Relaxed crystal structures

CaGeTe2 (P4/mmm), relaxed in r2SCAN:
{"group": "P4/mmm", "cell": {"a": 4.38, "c": 6.225}, "sites": [["Ca", "1a", 0, 0, 0], ["Ge", "1d", 0.5, 0.5, 0.5], ["Te", "1b", 0, 0, 0.5], ["Te", "1c", 0.5, 0.5, 0]]}

Ca2GaGeN (P21/m), relaxed in r2SCAN:
{"group": "P2_1/m", "cell": {"a": 7.856, "b": 3.735, "c": 7.021, "beta": 100.88}, "sites": [["Ca", "2e", 0.6351, 0.25, 0.1561], ["Ca", "2e", 0.7303, 0.25, 0.7133], ["Ga", "2e", 0.0907, 0.25, -0.0506], ["Ge", "2e", 0.0934, 0.25, 0.5762], ["N", "2e", 0.3335, 0.25, 0.0782]]}

CaGaGeH (P3m1), relaxed in r2SCAN:
{"group": "P3m1", "cell": {"a": 4.111, "c": 4.773}, "sites": [["Ca", "1a", 0, 0, 0], ["Ga", "1b", "1/3", "2/3", 0.4384], ["Ge", "1c", "2/3", "1/3", 0.5735], ["H", "1b", "1/3", "2/3", 0.0784]]}
